Relaxed structures from a DFT study of these cases:
- a 2-atom Zn cluster on bare α-Al2O3(0001)
- a single Zn adatom on bare α-Al2O3(0001)
- a 3-atom Zn cluster on bare α-Al2O3(0001)
- a 4-atom Zn cluster on bare α-Al2O3(0001)
- a 5-atom Zn cluster on bare α-Al2O3(0001)
- a 6-atom Zn cluster on bare α-Al2O3(0001)

They can include metastable forms and reference structures, such as a clean host or a free molecule. Learned potentials proposed many of the starting structures, and made any amorphous part.

A slab (Al56O84Zn6), relaxed in r2SCAN+rVV10 with the first 35 atoms held:
146
Lattice="12.5758 0 0 -6.2879 10.891 0 0 0 25.3" pbc="T T F"
Al 0.001 0 2
Al 8.085 1.556 2
Al 3.594 3.112 2
Al -0.897 4.668 2
Al 7.187 6.224 2
Al 2.696 7.78 2
Al -1.796 9.336 2
O 11.002 0.59 2.137
O 1.299 1.069 2.137
O 3.871 1.453 2.137
O 6.511 2.146 2.137
O 9.383 2.625 2.137
O -0.621 3.009 2.137
O 2.019 3.702 2.137
O 4.892 4.181 2.137
O 7.464 4.565 2.137
O -2.472 5.258 2.137
O 0.401 5.737 2.137
O 2.972 6.121 2.137
O 5.612 6.814 2.137
O -4.091 7.293 2.137
O -1.519 7.677 2.137
O 1.121 8.369 2.137
O 3.994 8.848 2.137
O 6.565 9.233 2.137
O -3.37 9.925 2.137
O -0.498 10.404 2.137
O 2.074 10.789 2.137
Al 5.39 1.038 3.002
Al 0.899 2.593 3.002
Al 8.984 4.149 3.002
Al 4.492 5.705 3.002
Al 0.001 7.261 3.002
Al -4.49 8.817 3.002
Al 3.594 10.373 3.002
Al 2.697 0.515 3.28
Al 10.778 2.072 3.283
Al 6.288 3.629 3.286
Al 1.798 5.19 3.288
Al -2.691 6.746 3.28
Al 5.389 8.299 3.286
Al 0.898 9.854 3.283
O 4.276 0.071 4.26
O 6.798 0.562 4.275
O 9.59 0.945 4.29
O -0.215 1.614 4.28
O 2.299 2.129 4.285
O 5.112 2.493 4.277
O 7.878 3.179 4.286
O 10.398 3.673 4.292
O 0.616 4.04 4.285
O 3.371 4.718 4.308
O 5.906 5.219 4.307
O 8.686 5.591 4.285
O -1.119 6.275 4.279
O 1.404 6.778 4.283
O 4.206 7.153 4.296
O 6.963 7.849 4.278
O -3.099 8.337 4.259
O -0.281 8.707 4.261
O 2.488 9.398 4.283
O 4.985 9.895 4.279
O -4.788 10.281 4.281
Al -1.797 9.335 5.133
Al 8.072 1.558 5.191
Al 3.62 3.095 5.189
Al -0.877 4.676 5.198
Al 7.185 6.251 5.184
Al 2.692 7.776 5.189
Al 6.27 10.88 5.184
Al 0.895 2.59 5.526
Al 8.992 4.141 5.53
Al 5.396 1.038 5.61
Al 4.487 5.698 5.614
Al 0.006 7.26 5.612
Al -4.5 8.825 5.608
Al 3.593 10.374 5.583
O 3.862 1.675 6.442
O 8.293 7.175 6.438
O -1.528 7.899 6.413
O -3.178 9.823 6.41
O -0.686 10.286 6.415
O 8.371 0.102 6.482
O 11.166 0.473 6.48
O 1.126 1.01 6.493
O 6.698 2.027 6.464
O 9.201 2.571 6.513
O -0.564 3.194 6.508
O 4.693 4.069 6.497
O -2.329 5.138 6.494
O 0.193 5.634 6.467
O 2.972 6.327 6.497
O 5.803 6.687 6.487
O 1.318 8.274 6.451
O 3.8 8.78 6.534
O 6.565 9.464 6.463
O 2.11 3.527 6.606
O 7.572 4.729 6.608
Al 2.736 0.483 7.37
Al -2.686 6.801 7.37
Al 0.853 9.847 7.374
Al 10.781 2.069 7.524
Al 6.264 3.582 7.548
Al 1.767 5.23 7.548
Al 5.414 8.303 7.509
Al -1.796 9.337 7.705
Al 8.035 1.529 7.795
Al 3.621 3.079 7.814
Al -0.898 4.719 7.814
Al 7.193 6.27 7.806
Al 2.657 7.777 7.79
Al -6.262 10.872 7.779
Al 0.909 2.632 8.279
Al 8.934 4.145 8.29
O -2.973 8.255 8.535
O -0.271 8.871 8.545
O -2.156 10.889 8.539
O 6.898 0.402 8.605
O 9.586 1.123 8.618
O -0.368 1.531 8.584
O 5.118 2.631 8.638
O 7.668 3.054 8.639
O -2.051 3.587 8.576
O 0.609 4.275 8.642
O 3.201 4.63 8.642
O 6.062 5.128 8.635
O -1.305 6.279 8.597
O 1.519 6.704 8.63
O 4.203 7.367 8.636
O 6.818 7.795 8.613
O -4.71 10.443 8.585
O 2.462 1.941 8.667
O 8.757 5.839 8.668
O 2.251 9.328 8.696
O 5.192 9.782 8.651
Al 3.613 10.363 8.704
Al 4.487 5.71 8.834
Al 5.385 1.041 9.292
Al 0.007 7.258 9.291
Al -4.513 8.817 9.27
Zn 2.762 0.439 10.24
Zn -2.692 6.865 10.242
Zn 0.643 9.801 10.3
Zn -3.292 9.036 11.447
Zn -0.896 8.197 11.465
Zn -1.413 10.735 11.46

A slab (Al56O84Zn6), relaxed in r2SCAN+rVV10 with the first 35 atoms held:
146
Lattice="12.5758 0 0 -6.2879 10.891 0 0 0 25.3" pbc="T T F"
Al 0.001 0 2
Al 8.085 1.556 2
Al 3.594 3.112 2
Al -0.897 4.668 2
Al 7.187 6.224 2
Al 2.696 7.78 2
Al -1.796 9.336 2
O 11.002 0.59 2.137
O 1.299 1.069 2.137
O 3.871 1.453 2.137
O 6.511 2.146 2.137
O 9.383 2.625 2.137
O -0.621 3.009 2.137
O 2.019 3.702 2.137
O 4.892 4.181 2.137
O 7.464 4.565 2.137
O -2.472 5.258 2.137
O 0.401 5.737 2.137
O 2.972 6.121 2.137
O 5.612 6.814 2.137
O -4.091 7.293 2.137
O -1.519 7.677 2.137
O 1.121 8.369 2.137
O 3.994 8.848 2.137
O 6.565 9.233 2.137
O -3.37 9.925 2.137
O -0.498 10.404 2.137
O 2.074 10.789 2.137
Al 5.39 1.038 3.002
Al 0.899 2.593 3.002
Al 8.984 4.149 3.002
Al 4.492 5.705 3.002
Al 0.001 7.261 3.002
Al -4.49 8.817 3.002
Al 3.594 10.373 3.002
Al 2.696 0.516 3.287
Al 10.786 2.068 3.279
Al 6.282 3.627 3.278
Al 1.797 5.191 3.286
Al -2.686 6.75 3.287
Al 5.389 8.305 3.289
Al 0.895 9.849 3.284
O 4.266 0.065 4.275
O 6.78 0.559 4.254
O 9.594 0.961 4.284
O -0.212 1.625 4.28
O 2.296 2.112 4.28
O 5.1 2.504 4.282
O 7.882 3.177 4.271
O 10.398 3.688 4.292
O 0.626 4.04 4.277
O 3.392 4.723 4.284
O 5.916 5.233 4.309
O 8.698 5.601 4.293
O -1.126 6.263 4.302
O 1.412 6.771 4.29
O 4.209 7.148 4.287
O 6.952 7.836 4.303
O -3.106 8.336 4.276
O -0.295 8.696 4.269
O 2.483 9.409 4.268
O 4.994 9.903 4.276
O -4.79 10.269 4.286
Al 8.055 1.531 5.144
Al 12.571 0.005 5.184
Al 3.577 3.097 5.188
Al -0.844 4.656 5.196
Al 7.206 6.245 5.213
Al 2.692 7.803 5.184
Al -1.804 9.326 5.172
Al 9 4.152 5.473
Al 4.486 5.706 5.528
Al 5.371 1.021 5.611
Al 0.913 2.587 5.593
Al -0.01 7.266 5.637
Al -4.506 8.83 5.61
Al 3.595 10.373 5.619
O 8.365 0.149 6.432
O 11.194 0.506 6.445
O 6.705 2.042 6.41
O 1.323 8.265 6.437
O 3.808 8.746 6.448
O -0.685 10.286 6.417
O 1.109 0.991 6.511
O 3.879 1.697 6.469
O 9.214 2.636 6.531
O -0.603 3.223 6.484
O 2.192 3.587 6.485
O 4.732 4.125 6.51
O 7.549 4.731 6.525
O 0.188 5.616 6.48
O 3.036 6.29 6.523
O 8.261 7.203 6.492
O -1.554 7.878 6.46
O 6.552 9.449 6.497
O -3.212 9.824 6.471
O -2.383 5.092 6.616
O 5.737 6.628 6.594
Al 10.807 2.055 7.404
Al 6.288 3.565 7.387
Al 2.716 0.519 7.493
Al 1.792 5.195 7.521
Al 5.338 8.371 7.547
Al 0.885 9.866 7.45
Al -2.663 6.804 7.58
Al 8.057 1.505 7.742
Al -1.781 9.367 7.744
Al 12.543 0.003 7.785
Al 3.619 3.085 7.801
Al -0.861 4.721 7.847
Al 7.203 6.272 7.848
Al 2.666 7.83 7.782
Al 9.009 4.196 8.04
Al 4.487 5.744 8.28
O -0.264 8.903 8.53
O 4.114 0 8.569
O 6.909 0.462 8.564
O 9.619 1.117 8.561
O 5.177 2.651 8.635
O 7.721 3.107 8.555
O -2.043 3.541 8.644
O 3.223 4.636 8.596
O 8.723 5.802 8.62
O 1.535 6.695 8.579
O 4.197 7.391 8.617
O 2.301 9.371 8.59
O 5.099 9.841 8.63
O -4.788 10.506 8.645
O -0.423 1.554 8.662
O 2.498 1.996 8.656
O 0.636 4.239 8.669
O 6.061 5.075 8.66
O -1.228 6.262 8.676
O 6.78 7.794 8.667
O -2.922 8.28 8.651
Al 0.927 2.582 8.764
Al -4.494 8.861 8.851
Al 0.05 7.339 9.191
Al 5.369 0.973 9.255
Al 3.57 10.37 9.28
Zn 6.443 3.653 10.195
Zn 10.185 2.262 10.27
Zn 1.157 9.114 10.893
Zn 8.983 0.329 11.49
Zn 6.406 0.75 11.478
Zn 8.063 2.657 11.7

A slab (Al56O84Zn6), relaxed in r2SCAN+rVV10 with the first 35 atoms held:
146
Lattice="12.5758 0 0 -6.2879 10.891 0 0 0 25.3" pbc="T T F"
Al 0.001 0 2
Al 8.085 1.556 2
Al 3.594 3.112 2
Al -0.897 4.668 2
Al 7.187 6.224 2
Al 2.696 7.78 2
Al -1.796 9.336 2
O 11.002 0.59 2.137
O 1.299 1.069 2.137
O 3.871 1.453 2.137
O 6.511 2.146 2.137
O 9.383 2.625 2.137
O -0.621 3.009 2.137
O 2.019 3.702 2.137
O 4.892 4.181 2.137
O 7.464 4.565 2.137
O -2.472 5.258 2.137
O 0.401 5.737 2.137
O 2.972 6.121 2.137
O 5.612 6.814 2.137
O -4.091 7.293 2.137
O -1.519 7.677 2.137
O 1.121 8.369 2.137
O 3.994 8.848 2.137
O 6.565 9.233 2.137
O -3.37 9.925 2.137
O -0.498 10.404 2.137
O 2.074 10.789 2.137
Al 5.39 1.038 3.002
Al 0.899 2.593 3.002
Al 8.984 4.149 3.002
Al 4.492 5.705 3.002
Al 0.001 7.261 3.002
Al -4.49 8.817 3.002
Al 3.594 10.373 3.002
Al 2.7 0.527 3.279
Al 10.776 2.075 3.287
Al 6.286 3.626 3.288
Al 1.798 5.188 3.287
Al -2.689 6.736 3.279
Al 5.381 8.3 3.287
Al 0.906 9.854 3.282
O 4.253 0.049 4.284
O 6.784 0.56 4.27
O 9.605 0.938 4.28
O -0.216 1.632 4.279
O 2.292 2.117 4.281
O 5.096 2.485 4.278
O 7.876 3.185 4.284
O 10.384 3.684 4.286
O 0.613 4.044 4.284
O 3.377 4.721 4.289
O 5.895 5.216 4.292
O 8.685 5.621 4.309
O -1.119 6.283 4.277
O 1.406 6.776 4.276
O 4.213 7.147 4.276
O 6.973 7.838 4.296
O -3.096 8.351 4.274
O -0.277 8.707 4.257
O 2.499 9.396 4.268
O 5.023 9.891 4.303
O -4.796 10.271 4.293
Al -1.756 9.323 5.144
Al -0.013 0.047 5.192
Al 8.085 1.548 5.176
Al 3.591 3.107 5.185
Al -0.889 4.671 5.181
Al 7.154 6.207 5.206
Al 2.705 7.779 5.172
Al -4.5 8.822 5.473
Al 5.398 1.046 5.616
Al 0.892 2.612 5.587
Al 8.983 4.141 5.586
Al 4.483 5.693 5.606
Al 0.025 7.255 5.61
Al 3.596 10.358 5.629
O 8.355 0.112 6.434
O 3.851 1.664 6.447
O 6.702 2.051 6.444
O -1.524 7.902 6.416
O 1.317 8.27 6.426
O -0.721 10.286 6.431
O 11.212 0.462 6.477
O 1.106 0.984 6.485
O 9.209 2.54 6.489
O -0.612 3.215 6.498
O 2.174 3.571 6.522
O 4.705 4.07 6.493
O 7.512 4.796 6.543
O -2.311 5.159 6.49
O 0.198 5.625 6.466
O 2.977 6.312 6.476
O 5.79 6.678 6.491
O 8.309 7.285 6.548
O 3.831 8.721 6.467
O -3.294 9.77 6.541
O 6.665 9.392 6.607
Al 2.703 0.554 7.401
Al -2.629 6.761 7.387
Al 0.895 9.85 7.443
Al 10.762 2.064 7.5
Al 6.269 3.574 7.513
Al 1.786 5.208 7.498
Al 5.329 8.286 7.571
Al 2.664 7.779 7.745
Al -1.736 9.345 7.744
Al 12.515 0.007 7.836
Al 8.068 1.514 7.758
Al 3.618 3.084 7.789
Al -0.89 4.705 7.779
Al 7.152 6.209 7.83
Al -4.537 8.811 8.036
O 4.105 0 8.575
O 6.909 0.43 8.553
O 9.602 1.105 8.602
O 5.118 2.621 8.616
O 7.678 3.054 8.631
O -2.016 3.582 8.627
O 3.183 4.606 8.646
O -1.283 6.269 8.626
O 1.544 6.68 8.585
O 6.788 7.761 8.614
O -2.947 8.245 8.569
O -0.256 8.871 8.567
O 2.299 9.323 8.553
O -4.741 10.464 8.629
O -0.401 1.544 8.657
O 2.464 1.966 8.671
Al 0.893 2.626 8.716
Al 8.969 4.13 8.713
O 0.611 4.282 8.652
O 6.046 5.088 8.667
O 8.743 5.833 8.705
O 4.176 7.335 8.653
O 5.084 9.806 8.668
Al 4.468 5.682 8.838
Al 0.069 7.281 9.25
Al 3.521 10.378 9.166
Al 5.431 1.03 9.256
Zn -2.631 7.049 10.244
Zn -3.511 10.862 10.248
Zn 1.529 9.861 10.954
Zn -0.487 8.221 11.479
Zn -1.015 10.802 11.483
Zn -2.822 9.046 11.754

A slab (Al56O84Zn6), relaxed in PBEsol with the first 35 atoms held:
146
Lattice="12.5758 0 0 -6.2879 10.891 0 0 0 25.3" pbc="T T F"
Al 0.001 0 2
Al 8.085 1.556 2
Al 3.594 3.112 2
Al -0.897 4.668 2
Al 7.187 6.224 2
Al 2.696 7.78 2
Al -1.796 9.336 2
O 11.002 0.59 2.137
O 1.299 1.069 2.137
O 3.871 1.453 2.137
O 6.511 2.146 2.137
O 9.383 2.625 2.137
O -0.621 3.009 2.137
O 2.019 3.702 2.137
O 4.892 4.181 2.137
O 7.464 4.565 2.137
O -2.472 5.258 2.137
O 0.401 5.737 2.137
O 2.972 6.121 2.137
O 5.612 6.814 2.137
O -4.091 7.293 2.137
O -1.519 7.677 2.137
O 1.121 8.369 2.137
O 3.994 8.848 2.137
O 6.565 9.233 2.137
O -3.37 9.925 2.137
O -0.498 10.404 2.137
O 2.074 10.789 2.137
Al 5.39 1.038 3.002
Al 0.899 2.593 3.002
Al 8.984 4.149 3.002
Al 4.492 5.705 3.002
Al 0.001 7.261 3.002
Al -4.49 8.817 3.002
Al 3.594 10.373 3.002
Al 2.697 0.515 3.292
Al 10.778 2.072 3.294
Al 6.288 3.629 3.297
Al 1.799 5.19 3.299
Al -2.691 6.746 3.292
Al 5.389 8.299 3.298
Al 0.898 9.854 3.295
O 4.276 0.073 4.269
O 6.798 0.56 4.285
O 9.592 0.946 4.3
O -0.217 1.615 4.289
O 2.299 2.127 4.293
O 5.115 2.493 4.287
O 7.877 3.18 4.294
O 10.399 3.671 4.301
O 0.619 4.04 4.293
O 3.37 4.719 4.318
O 5.905 5.217 4.318
O 8.689 5.592 4.293
O -1.12 6.276 4.289
O 1.403 6.776 4.293
O 4.207 7.153 4.307
O 6.961 7.851 4.288
O -3.101 8.336 4.268
O -0.279 8.706 4.27
O 2.487 9.4 4.293
O 4.983 9.893 4.288
O -4.787 10.282 4.29
Al -1.797 9.335 5.143
Al 8.072 1.558 5.204
Al 3.62 3.095 5.202
Al -0.876 4.676 5.211
Al 7.186 6.251 5.196
Al 2.691 7.777 5.202
Al 6.269 10.879 5.196
Al 0.896 2.59 5.536
Al 8.992 4.142 5.54
Al 5.396 1.038 5.625
Al 4.487 5.698 5.628
Al 0.005 7.26 5.626
Al -4.5 8.825 5.623
Al 3.592 10.374 5.595
O -1.531 7.898 6.429
O -3.178 9.826 6.427
O -0.684 10.284 6.431
O 8.373 0.102 6.504
O 11.163 0.473 6.501
O 1.126 1.012 6.513
O 3.862 1.676 6.46
O 6.699 2.029 6.481
O 9.202 2.573 6.532
O -0.563 3.191 6.527
O 4.695 4.07 6.519
O -2.33 5.135 6.515
O 0.194 5.632 6.486
O 2.971 6.325 6.519
O 5.801 6.688 6.508
O 8.293 7.174 6.456
O 1.319 8.274 6.468
O 6.563 9.464 6.481
O 2.11 3.526 6.625
O 7.573 4.728 6.627
O 3.8 8.783 6.556
Al 2.736 0.483 7.4
Al -2.686 6.8 7.399
Al 0.852 9.847 7.404
Al 5.415 8.304 7.535
Al 10.782 2.07 7.553
Al 6.266 3.581 7.575
Al 1.765 5.228 7.576
Al -1.797 9.337 7.725
Al 8.036 1.532 7.821
Al 3.621 3.075 7.841
Al -0.897 4.717 7.841
Al 7.196 6.271 7.832
Al 2.653 7.777 7.815
Al -6.263 10.873 7.805
Al 0.908 2.629 8.273
Al 8.937 4.146 8.284
O 6.901 0.402 8.637
O -0.372 1.53 8.618
O -2.048 3.583 8.61
O -1.307 6.277 8.631
O -2.97 8.254 8.564
O -0.273 8.873 8.573
O -4.71 10.446 8.618
O -2.157 10.887 8.568
O 9.586 1.131 8.653
O 2.462 1.937 8.696
O 5.12 2.636 8.678
O 7.668 3.057 8.672
O 0.611 4.273 8.676
O 3.192 4.624 8.676
O 6.072 5.123 8.668
O 8.761 5.841 8.698
O 1.522 6.699 8.669
O 4.202 7.378 8.669
O 6.813 7.792 8.652
O 2.242 9.325 8.726
O 5.197 9.778 8.687
Al 3.61 10.362 8.677
Al 4.487 5.71 8.816
Al 5.384 1.037 9.329
Al 0.005 7.262 9.327
Al -4.51 8.817 9.305
Zn 2.765 0.439 10.281
Zn -2.697 6.868 10.284
Zn 0.639 9.799 10.349
Zn -0.903 8.194 11.508
Zn -3.294 9.038 11.489
Zn -1.415 10.732 11.503

A slab (Al56O84Zn6), relaxed in rev-vdW-DF2 with the first 35 atoms held:
146
Lattice="12.5758 0 0 -6.2879 10.891 0 0 0 25.3" pbc="T T F"
Al 0.001 0 2
Al 8.085 1.556 2
Al 3.594 3.112 2
Al -0.897 4.668 2
Al 7.187 6.224 2
Al 2.696 7.78 2
Al -1.796 9.336 2
O 11.002 0.59 2.137
O 1.299 1.069 2.137
O 3.871 1.453 2.137
O 6.511 2.146 2.137
O 9.383 2.625 2.137
O -0.621 3.009 2.137
O 2.019 3.702 2.137
O 4.892 4.181 2.137
O 7.464 4.565 2.137
O -2.472 5.258 2.137
O 0.401 5.737 2.137
O 2.972 6.121 2.137
O 5.612 6.814 2.137
O -4.091 7.293 2.137
O -1.519 7.677 2.137
O 1.121 8.369 2.137
O 3.994 8.848 2.137
O 6.565 9.233 2.137
O -3.37 9.925 2.137
O -0.498 10.404 2.137
O 2.074 10.789 2.137
Al 5.39 1.038 3.002
Al 0.899 2.593 3.002
Al 8.984 4.149 3.002
Al 4.492 5.705 3.002
Al 0.001 7.261 3.002
Al -4.49 8.817 3.002
Al 3.594 10.373 3.002
Al 2.697 0.515 3.3
Al 10.778 2.072 3.302
Al 6.289 3.63 3.305
Al 1.799 5.189 3.307
Al -2.691 6.746 3.3
Al 5.389 8.299 3.305
Al 0.899 9.854 3.302
O 4.274 0.071 4.282
O 6.796 0.559 4.294
O 9.594 0.946 4.309
O -0.218 1.617 4.299
O 2.3 2.126 4.303
O 5.114 2.493 4.296
O 7.875 3.18 4.304
O 10.397 3.669 4.312
O 0.619 4.042 4.304
O 3.37 4.719 4.325
O 5.905 5.217 4.325
O 8.689 5.594 4.304
O -1.12 6.278 4.299
O 1.404 6.776 4.302
O 4.208 7.153 4.312
O 6.962 7.85 4.297
O -3.099 8.335 4.281
O -0.28 8.708 4.283
O 2.486 9.398 4.301
O 4.986 9.893 4.297
O -4.786 10.282 4.3
Al 8.073 1.556 5.212
Al 3.618 3.096 5.211
Al -0.878 4.676 5.219
Al 7.185 6.249 5.206
Al 2.694 7.776 5.21
Al -1.797 9.335 5.163
Al 6.27 10.882 5.205
Al 5.395 1.037 5.639
Al 0.898 2.591 5.562
Al 8.989 4.143 5.566
Al 4.487 5.698 5.644
Al 0.006 7.262 5.64
Al -4.499 8.825 5.637
Al 3.592 10.371 5.618
O 8.367 0.102 6.517
O 11.168 0.477 6.513
O 1.129 1.006 6.529
O 3.86 1.673 6.48
O 6.696 2.032 6.498
O 9.204 2.565 6.548
O -0.571 3.194 6.542
O 4.697 4.07 6.533
O -2.327 5.143 6.53
O 0.198 5.634 6.502
O 2.97 6.324 6.532
O 5.801 6.691 6.524
O 8.296 7.175 6.476
O -1.528 7.897 6.457
O 1.317 8.277 6.488
O 6.561 9.46 6.499
O -3.18 9.825 6.455
O -0.684 10.287 6.459
O 2.117 3.539 6.635
O 7.557 4.729 6.636
O 3.807 8.77 6.56
Al 2.735 0.484 7.428
Al -2.687 6.8 7.426
Al 0.857 9.848 7.432
Al 5.412 8.301 7.546
Al 10.781 2.067 7.556
Al 6.263 3.585 7.583
Al 1.771 5.231 7.584
Al 8.036 1.526 7.833
Al 7.189 6.268 7.845
Al 2.662 7.779 7.83
Al -1.794 9.337 7.763
Al -6.264 10.872 7.818
Al 3.62 3.083 7.854
Al -0.899 4.721 7.851
Al 0.901 2.633 8.371
Al 8.937 4.139 8.383
O -0.378 1.524 8.649
O -2.04 3.582 8.64
O -2.969 8.254 8.607
O -0.269 8.875 8.618
O -4.716 10.446 8.647
O -2.159 10.888 8.612
O 6.903 0.405 8.665
O 9.585 1.131 8.681
O 2.464 1.948 8.722
O 5.116 2.639 8.699
O 7.661 3.048 8.699
O 0.608 4.286 8.703
O 3.196 4.629 8.704
O 6.067 5.125 8.698
O 8.749 5.838 8.723
O -1.306 6.274 8.66
O 1.529 6.703 8.69
O 4.204 7.372 8.697
O 6.812 7.79 8.675
O 2.26 9.326 8.746
O 5.196 9.78 8.71
Al 3.617 10.37 8.815
Al 4.487 5.71 8.91
Al 5.387 1.042 9.343
Al 0.009 7.258 9.341
Al -4.513 8.817 9.32
Zn 2.726 0.48 10.373
Zn -2.713 6.814 10.375
Zn 0.696 9.809 10.447
Zn -0.879 8.16 11.594
Zn -3.33 9.033 11.574
Zn -1.402 10.77 11.587

A slab (Al56O84Zn6), relaxed in PBEsol with the first 35 atoms held:
146
Lattice="12.5758 0 0 -6.2879 10.891 0 0 0 25.3" pbc="T T F"
Al 0.001 0 2
Al 8.085 1.556 2
Al 3.594 3.112 2
Al -0.897 4.668 2
Al 7.187 6.224 2
Al 2.696 7.78 2
Al -1.796 9.336 2
O 11.002 0.59 2.137
O 1.299 1.069 2.137
O 3.871 1.453 2.137
O 6.511 2.146 2.137
O 9.383 2.625 2.137
O -0.621 3.009 2.137
O 2.019 3.702 2.137
O 4.892 4.181 2.137
O 7.464 4.565 2.137
O -2.472 5.258 2.137
O 0.401 5.737 2.137
O 2.972 6.121 2.137
O 5.612 6.814 2.137
O -4.091 7.293 2.137
O -1.519 7.677 2.137
O 1.121 8.369 2.137
O 3.994 8.848 2.137
O 6.565 9.233 2.137
O -3.37 9.925 2.137
O -0.498 10.404 2.137
O 2.074 10.789 2.137
Al 5.39 1.038 3.002
Al 0.899 2.593 3.002
Al 8.984 4.149 3.002
Al 4.492 5.705 3.002
Al 0.001 7.261 3.002
Al -4.49 8.817 3.002
Al 3.594 10.373 3.002
Al 2.696 0.516 3.299
Al 10.785 2.068 3.291
Al 6.282 3.627 3.289
Al 1.797 5.191 3.298
Al -2.685 6.75 3.298
Al 5.389 8.305 3.3
Al 0.895 9.849 3.295
O 4.265 0.067 4.284
O 6.779 0.557 4.262
O 9.597 0.961 4.292
O -0.211 1.627 4.291
O 2.295 2.111 4.29
O 5.101 2.504 4.29
O 7.882 3.178 4.279
O 10.401 3.686 4.303
O 0.626 4.04 4.288
O 3.388 4.721 4.295
O 5.915 5.23 4.317
O 8.701 5.603 4.301
O -1.127 6.266 4.31
O 1.41 6.77 4.298
O 4.21 7.146 4.294
O 6.951 7.838 4.313
O -3.108 8.336 4.285
O -0.293 8.696 4.277
O 2.482 9.409 4.276
O 4.993 9.901 4.284
O -4.789 10.273 4.299
Al 12.567 0.004 5.2
Al 8.056 1.532 5.157
Al 3.581 3.094 5.204
Al -0.848 4.662 5.213
Al 7.205 6.244 5.227
Al 2.692 7.801 5.196
Al -1.803 9.326 5.183
Al 9.001 4.152 5.489
Al 4.486 5.705 5.542
Al 5.374 1.021 5.625
Al 0.911 2.589 5.592
Al -4.504 8.831 5.624
Al 3.594 10.37 5.633
Al -0.009 7.268 5.652
O 8.362 0.147 6.446
O 6.707 2.045 6.426
O -0.683 10.283 6.434
O 11.194 0.503 6.46
O 1.109 1.008 6.546
O 3.881 1.696 6.486
O 9.215 2.633 6.55
O -0.594 3.218 6.515
O 2.182 3.581 6.516
O 4.73 4.123 6.528
O 7.548 4.734 6.543
O 0.189 5.619 6.496
O 3.031 6.29 6.539
O 8.265 7.204 6.513
O -1.557 7.879 6.476
O 1.325 8.267 6.455
O 3.811 8.741 6.464
O 6.554 9.45 6.518
O -3.213 9.828 6.494
O -2.376 5.094 6.631
O 5.738 6.629 6.611
Al 10.802 2.05 7.438
Al 6.29 3.566 7.418
Al 2.723 0.52 7.526
Al 1.791 5.199 7.55
Al 0.888 9.865 7.473
Al -2.661 6.804 7.603
Al 5.338 8.366 7.571
Al 8.056 1.505 7.766
Al 3.623 3.084 7.831
Al 2.669 7.83 7.806
Al -1.779 9.367 7.767
Al 6.248 10.889 7.817
Al -0.86 4.726 7.878
Al 7.206 6.266 7.873
Al 9.011 4.193 8.069
Al 4.49 5.74 8.298
O 6.911 0.457 8.593
O 9.617 1.114 8.587
Al 0.926 2.58 8.632
O 7.718 3.104 8.585
O 3.22 4.636 8.629
O 1.543 6.694 8.617
O -0.262 8.909 8.563
O 2.299 9.37 8.621
O -2.174 10.886 8.609
O -0.437 1.55 8.69
O 2.509 1.989 8.689
O 5.181 2.65 8.669
O -2.039 3.54 8.679
O 0.64 4.25 8.698
O 6.065 5.067 8.692
O 8.73 5.805 8.654
O -1.231 6.265 8.712
O 4.199 7.39 8.651
O 6.771 7.786 8.7
O -2.912 8.275 8.686
O 5.1 9.831 8.667
O -4.788 10.515 8.677
Al -4.495 8.859 8.839
Al 0.054 7.342 9.221
Al 5.375 0.968 9.298
Al 3.569 10.37 9.318
Zn 6.428 3.618 10.24
Zn 10.21 2.257 10.319
Zn 1.163 9.125 10.943
Zn 8.995 0.32 11.533
Zn 6.422 0.735 11.518
Zn 8.082 2.654 11.729
